Relaxed surfaces of PaBRu3 (Pm-3m)

Miller indices refer to the conventional cell with roughly a = 4.2 Å. A slab's termination, or an adsorbate's site, needn't be the most stable one. Unless it was free, the lattice is the bulk crystal's, which may come from another functional.

A (100) slab (4 B, 4 Pa and 12 Ru atoms), relaxed in r2SCAN with the first 10 atoms held:
20
Lattice="4.1742 0 0 0 4.1742 0 0 0 30.1096" pbc="T T F"
Pa 0 0 11.924
Ru 2.087 2.087 11.924
Ru 2.087 0 14.011
Ru 0 2.087 14.011
B 2.087 2.087 14.011
Pa 0 0 16.098
Ru 2.087 2.087 16.098
Ru 2.087 0 18.185
Ru 0 2.087 18.185
B 2.087 2.087 18.185
Pa 0 0 7.821
Ru 2.087 2.087 7.821
Ru 2.087 0 9.823
Ru 0 2.087 9.823
B 2.087 2.087 9.825
Pa 0 0 20.345
Ru 2.087 2.087 20.268
Ru 2.087 0 22.186
Ru 0 2.087 22.186
B 2.087 2.087 22.498

A (111) slab (12 B, 12 Pa and 36 Ru atoms), relaxed in r2SCAN:
60
Lattice="5.9032 0 0 0 10.2246 0 0 0 29.9597" pbc="T T F"
B 0 0.007 7.792
Pa 0 3.473 9.015
Pa 2.952 8.496 9.042
Ru 1.386 0.806 9.051
Ru 4.517 0.806 9.051
Ru 2.952 3.533 9.097
Ru 1.568 5.884 9.091
Ru 4.335 5.884 9.091
Ru 0 8.616 9.057
B 0 6.774 10.033
B 2.952 1.747 10.051
Pa 0 0.003 11.315
Ru 2.952 0.017 11.339
Pa 2.952 5.113 11.349
Ru 1.48 2.568 11.365
Ru 4.423 2.568 11.365
Ru 0 5.113 11.396
Ru 1.462 7.653 11.368
Ru 4.441 7.653 11.368
B 2.952 8.525 12.533
B 0 3.403 12.57
Ru 0 1.702 13.776
Pa 2.952 1.707 13.776
Ru 1.473 4.259 13.794
Ru 4.43 4.259 13.794
Pa 0 6.816 13.789
Ru 2.952 6.828 13.784
Ru 1.482 9.37 13.768
Ru 4.421 9.37 13.768
B 2.952 5.124 14.989
B 0 10.213 14.97
Ru 1.478 0.853 16.166
Ru 4.425 0.853 16.166
Pa 0 3.406 16.183
Ru 2.952 3.41 16.184
Ru 1.47 5.967 16.191
Ru 4.433 5.967 16.191
Ru 0 8.509 16.176
Pa 2.952 8.521 16.17
B 2.952 1.709 17.389
B 0 6.812 17.426
Pa 0 -0.001 18.611
Ru 2.952 -0.001 18.564
Ru 1.472 2.545 18.595
Ru 4.431 2.545 18.595
Ru 0 5.095 18.621
Pa 2.952 5.109 18.644
Ru 1.489 7.684 18.592
Ru 4.414 7.684 18.592
B 0 3.365 19.908
B 2.952 8.563 19.927
Ru 0 1.579 20.862
Pa 2.952 1.639 20.944
Ru 1.566 4.306 20.909
Ru 4.338 4.306 20.909
Ru 2.952 6.721 20.902
Pa 0 6.841 20.918
Ru 1.384 9.453 20.868
Ru 4.519 9.453 20.868
B 2.952 5.105 22.168

A (110) slab (10 B, 10 Pa and 30 Ru atoms), relaxed in r2SCAN:
50
Lattice="5.9032 0 0 0 8.3483 0 0 0 30.2579" pbc="T T F"
Ru 1.294 6.261 8.039
Ru 4.609 6.261 8.039
B 2.952 2.087 9.014
Pa 0 4.258 9.25
B 2.952 6.261 9.198
Pa 0 8.265 9.25
Ru 2.952 0.036 9.422
Ru 2.952 4.138 9.422
Ru 1.474 2.087 10.615
Ru 4.429 2.087 10.615
Ru 1.482 6.261 10.774
Ru 4.422 6.261 10.774
B 0 2.087 12.1
Ru 0 0.007 12.187
Pa 2.952 0.027 12.159
Pa 2.952 4.147 12.159
Ru 0 4.167 12.187
B 0 6.261 12.228
Ru 1.449 2.087 13.638
Ru 4.454 2.087 13.638
Ru 1.473 6.261 13.7
Ru 4.431 6.261 13.7
Pa 0 0 15.129
Ru 2.952 0 15.129
B 2.952 2.087 15.086
Pa 0 4.174 15.129
Ru 2.952 4.174 15.129
B 2.952 6.261 15.172
Ru 1.473 2.087 16.558
Ru 4.431 2.087 16.558
Ru 1.449 6.261 16.619
Ru 4.454 6.261 16.619
B 0 2.087 18.03
Ru 0 4.181 18.071
Pa 2.952 4.201 18.099
Ru 0 8.341 18.071
Pa 2.952 8.321 18.099
B 0 6.261 18.158
Ru 1.482 2.087 19.483
Ru 4.422 2.087 19.483
Ru 1.474 6.261 19.643
Ru 4.429 6.261 19.643
Ru 2.952 4.21 20.836
Ru 2.952 8.312 20.836
Pa 0 0.084 21.008
Pa 0 4.091 21.008
B 2.952 2.087 21.06
B 2.952 6.261 21.244
Ru 1.294 2.087 22.219
Ru 4.609 2.087 22.219

A (210) slab (12 B, 12 Pa and 36 Ru atoms), relaxed in r2SCAN:
60
Lattice="8.3483 0 0 0 9.3337 0 0 0 26.7004" pbc="T T F"
Pa 0.103 0.583 7.905
Ru 7.233 8.045 8.135
Ru 2.286 4.832 8.194
B 2.136 2.758 8.482
B 6.252 2.814 8.603
Ru 1.504 7.301 8.746
Ru 0.008 2.878 8.866
Ru 4.192 2.813 8.962
Pa 4.145 5.527 9.6
Ru 2.072 1.038 9.701
Pa 8.251 5.649 9.719
Ru 6.247 1.008 9.752
B 6.202 8.181 10.087
B 2.134 8.398 10.369
Ru 6.263 3.802 10.527
Ru 2.089 3.747 10.64
Ru 4.191 8.438 10.639
Ru 8.285 8.421 10.616
Pa 4.176 1.854 11.49
Pa 8.319 1.852 11.519
Ru 2.044 6.567 11.486
Ru 6.194 6.569 11.497
Ru 4.155 4.707 12.411
B 6.234 4.694 12.445
Ru 8.313 4.666 12.434
Ru 2.032 9.294 12.393
Ru 6.246 9.29 12.387
B 2.061 4.712 12.479
Ru 2.056 2.787 13.348
Pa 4.131 7.485 13.313
Ru 6.231 2.813 13.353
Pa 8.305 7.449 13.388
B 6.235 0.888 14.221
B 2.06 0.906 14.255
Ru 4.139 0.934 14.266
Ru 8.329 0.893 14.289
Ru 2.072 5.644 14.314
Ru 6.206 5.64 14.308
Pa 0.002 3.747 15.21
Pa 4.145 3.749 15.181
Ru 2.02 8.365 15.203
Ru 6.219 8.367 15.214
Ru 6.263 1.853 16.061
Ru 0.017 6.495 16.061
Ru 4.111 6.513 16.085
Ru 2.089 1.799 16.174
B 6.308 6.535 16.331
B 2.028 6.753 16.613
Ru 2.073 4.592 16.948
Ru 6.246 4.562 17
Pa 4.077 9.285 16.982
Pa 8.319 0.073 17.1
Ru 0.018 2.788 17.738
Ru 4.182 2.722 17.834
Ru 5.678 7.633 17.954
B 2.078 2.786 18.098
B 6.31 2.842 18.218
Ru 6.46 0.768 18.506
Ru 3.059 6.889 18.565
Pa 4.277 5.017 18.795

A (310) slab (16 B, 16 Pa and 48 Ru atoms), relaxed in r2SCAN:
80
Lattice="8.3483 0 0 0 13.1999 0 0 0 26.0599" pbc="T T F"
Ru 2.087 10.34 7.922
Ru 6.261 4.719 8.119
B 6.261 2.612 8.326
B 2.087 2.863 8.42
Pa 4.277 9.241 8.609
Pa 8.245 9.241 8.609
Ru 0.012 2.676 8.671
Ru 4.162 2.676 8.671
Ru 2.087 7.68 9.012
Ru 6.261 7.298 9.12
Ru 6.261 0.726 9.242
Ru 2.087 0.832 9.222
B 6.261 11.819 9.316
B 2.087 11.932 9.448
Pa 0.001 5.203 9.674
Pa 4.173 5.203 9.674
Ru 4.182 11.849 9.79
Ru 8.341 11.849 9.79
Ru 6.261 9.951 10.372
Ru 2.087 3.328 10.483
Ru 6.261 3.339 10.456
Ru 2.087 9.963 10.493
Pa 4.177 1.306 11.016
Pa 8.345 1.306 11.016
B 2.087 7.923 11.033
B 6.261 7.925 11.045
Ru 4.176 7.919 11.087
Ru 8.347 7.919 11.087
Ru 2.087 5.932 11.618
Ru 6.261 12.492 11.638
Ru 6.261 5.942 11.747
Ru 2.087 12.516 11.673
Ru 0.004 3.987 12.385
Ru 4.17 3.987 12.385
B 6.261 3.959 12.435
Pa 0.004 10.597 12.365
Pa 4.17 10.597 12.365
B 2.087 4.012 12.483
Ru 2.087 1.99 13.025
Ru 6.261 1.97 13.035
Ru 2.087 8.589 13.02
Ru 6.261 8.571 13.04
B 2.087 0.001 13.625
B 6.261 13.148 13.577
Pa 4.178 6.563 13.694
Pa 8.344 6.563 13.694
Ru 4.178 13.173 13.674
Ru 8.344 13.173 13.674
Ru 2.087 11.218 14.313
Ru 6.261 4.644 14.387
Ru 2.087 4.668 14.422
Ru 6.261 11.228 14.442
Pa 0.003 2.654 15.044
Pa 4.171 2.654 15.044
Ru 0.002 9.24 14.973
B 2.087 9.235 15.015
Ru 4.172 9.24 14.973
B 6.261 9.237 15.027
Ru 2.087 0.621 15.604
Ru 6.261 0.632 15.577
Ru 6.261 7.197 15.566
Ru 2.087 7.209 15.688
Ru 0.007 5.311 16.27
Ru 4.167 5.311 16.27
Pa -0.001 11.957 16.386
Pa 4.175 11.957 16.386
B 6.261 5.228 16.612
B 2.087 5.341 16.744
Ru 6.261 3.128 16.837
Ru 2.087 3.234 16.818
Ru 2.087 9.862 16.94
Ru 6.261 9.48 17.048
Ru 4.186 1.284 17.389
Ru 8.336 1.284 17.389
Pa 0.103 7.919 17.451
Pa 4.071 7.919 17.451
B 6.261 1.097 17.64
B 2.087 1.348 17.734
Ru 2.087 12.441 17.941
Ru 6.261 6.82 18.138

A (221) slab (8 B, 8 Pa and 24 Ru atoms), relaxed in r2SCAN with the first 15 atoms held:
40
Lattice="5.9032 0 0 2.9516 8.8547 0 0 0 25.9354" pbc="T T F"
Ru 2.952 1.968 11.228
Pa 5.903 1.968 11.228
B 2.952 3.935 11.924
Ru 4.427 8.363 11.924
Ru 7.379 8.363 11.924
Ru 2.952 5.903 12.62
Pa 5.903 5.903 12.62
Ru 1.476 3.444 13.316
Ru 4.427 3.444 13.316
B 2.952 7.871 13.316
Pa 2.952 0.984 14.011
Ru 5.903 0.984 14.011
B 5.903 2.952 14.707
Ru 4.427 7.379 14.707
Ru 7.379 7.379 14.707
B 5.903 0.98 7.825
Ru 4.249 5.278 7.97
Ru 7.557 5.278 7.97
Pa 2.952 3.012 8.486
Ru 5.903 2.9 8.598
B 5.903 4.941 9.092
Ru 1.424 0.624 9.218
Ru 4.48 0.624 9.218
Pa 2.952 6.901 9.736
Ru 5.903 6.863 9.911
B 5.903 8.834 10.485
Ru 4.438 4.446 10.58
Ru 7.368 4.446 10.58
Ru 5.903 4.956 15.32
Pa 2.952 4.919 15.416
Ru 1.461 2.435 16.128
Ru 4.443 2.435 16.128
B 5.903 6.933 16.23
Ru 2.952 0.123 16.661
Pa 2.952 8.845 16.746
Ru 4.318 6.367 17.371
Ru 7.489 6.367 17.371
B 2.952 1.942 17.661
Ru 2.952 3.98 17.909
Pa 5.903 4.162 17.91

A (211) slab (12 B, 12 Pa and 36 Ru atoms), relaxed in r2SCAN:
60
Lattice="5.9032 0 0 0 14.4597 0 0 0 25.7246" pbc="T T F"
Ru 1.467 0.145 8.03
Ru 4.436 0.145 8.03
B 0 13.177 8.369
Pa 0 2.25 8.629
B 0 6.09 8.642
Ru 2.952 2.311 8.789
Ru 2.952 9.316 8.82
Pa 0 9.74 8.894
Ru 1.354 4.806 9.529
Ru 4.55 4.806 9.529
Ru 1.4 12.075 9.527
Ru 4.503 12.075 9.527
Pa 2.952 7.19 10.051
B 2.952 10.856 10.17
Pa 2.952 0.017 10.347
B 2.952 3.666 10.254
Ru 0 7.25 10.281
Ru 0 14.43 10.367
Ru 1.48 2.413 11.212
Ru 4.424 2.413 11.212
Ru 1.478 9.651 11.181
Ru 4.426 9.651 11.181
B 0 1.2 12.025
Pa 0 4.829 11.972
Ru 2.952 4.861 11.955
B 0 8.449 12.038
Ru 2.952 12.011 12.003
Pa 0 12.067 11.983
Ru 1.487 7.238 12.826
Ru 4.416 7.238 12.826
Ru 1.465 14.451 12.899
Ru 4.438 14.451 12.899
B 2.952 6.03 13.7
Pa 2.952 9.622 13.742
Ru 0 9.679 13.722
B 2.952 13.24 13.686
Ru 0 2.369 13.769
Pa 2.952 2.401 13.752
Ru 1.472 4.817 14.513
Ru 4.431 4.817 14.513
Ru 1.474 12.038 14.543
Ru 4.429 12.038 14.543
Pa 0 7.212 15.378
Ru 2.952 7.26 15.357
Ru 2.952 14.44 15.443
B 0 3.564 15.471
B 0 10.833 15.554
Pa 0 0.04 15.673
Ru 1.598 2.424 16.196
Ru 4.305 2.424 16.196
Ru 1.551 9.614 16.198
Ru 4.352 9.614 16.198
Pa 2.952 11.949 16.831
Ru 0 4.919 16.936
Ru 0 12.374 16.905
B 2.952 1.14 17.082
Pa 2.952 4.98 17.096
B 2.952 8.513 17.356
Ru 1.485 7.085 17.694
Ru 4.418 7.085 17.694

A (100) slab (16 B, 16 Pa and 48 Ru atoms), relaxed in r2SCAN:
80
Lattice="5.9032 0 0 0 11.8063 0 0 0 32.1966" pbc="T T F"
Ru 2.952 1.221 7.555
Ru 0 1.73 7.555
Pa 2.952 3.371 8.136
Pa 0 11.387 8.136
B 0 3.029 9.363
B 2.952 11.729 9.363
B 2.952 5.937 9.636
B 0 8.821 9.636
Ru 1.476 1.476 9.933
Ru 4.427 1.476 9.933
Ru 1.465 4.457 9.991
Ru 4.438 4.457 9.991
Ru 1.476 7.379 10.036
Ru 4.427 7.379 10.036
Ru 1.487 10.301 9.991
Ru 4.416 10.301 9.991
Pa 0 0.007 11.938
Ru 2.952 0.047 11.893
Ru 0 2.905 11.893
Pa 2.952 2.945 11.938
Ru 2.952 5.914 11.948
Pa 0 5.958 11.928
Ru 0 8.844 11.948
Pa 2.952 8.8 11.928
B 0 2.957 13.943
B 2.952 11.801 13.943
Ru 1.476 1.476 14.031
Ru 4.427 1.476 14.031
Ru 1.474 4.43 14.04
Ru 4.429 4.43 14.04
B 2.952 5.901 14.013
B 0 8.857 14.013
Ru 1.477 10.328 14.04
Ru 4.426 10.328 14.04
Ru 1.476 7.379 14.062
Ru 4.427 7.379 14.062
Ru 2.952 0.007 16.079
Ru 0 2.945 16.079
Pa 2.952 2.96 16.088
Pa 0 5.894 16.109
Ru 2.952 5.91 16.117
Ru 0 8.848 16.117
Pa 2.952 8.863 16.109
Pa 0 11.798 16.088
Ru 1.476 1.476 18.135
Ru 4.427 1.476 18.135
B 0 2.954 18.183
Ru 1.477 4.425 18.157
Ru 4.426 4.425 18.157
Ru 1.476 7.379 18.166
Ru 4.427 7.379 18.166
Ru 1.474 10.333 18.157
Ru 4.429 10.333 18.157
B 2.952 11.804 18.183
B 2.952 5.898 18.254
B 0 8.86 18.254
Ru 2.952 0.011 20.248
Ru 0 2.941 20.248
Pa 0 0.054 20.269
Pa 2.952 2.897 20.269
Pa 0 5.91 20.259
Ru 2.952 5.95 20.304
Ru 0 8.808 20.304
Pa 2.952 8.848 20.259
Ru 1.476 1.476 22.161
Ru 4.427 1.476 22.161
Ru 1.487 4.398 22.206
Ru 4.416 4.398 22.206
Ru 1.465 10.36 22.206
Ru 4.438 10.36 22.206
Ru 1.476 7.379 22.264
Ru 4.427 7.379 22.264
B 2.952 0.034 22.561
B 0 2.918 22.561
B 2.952 5.826 22.833
B 0 8.932 22.833
Pa 0 5.484 24.061
Pa 2.952 9.274 24.061
Ru 2.952 7.124 24.642
Ru 0 7.633 24.642
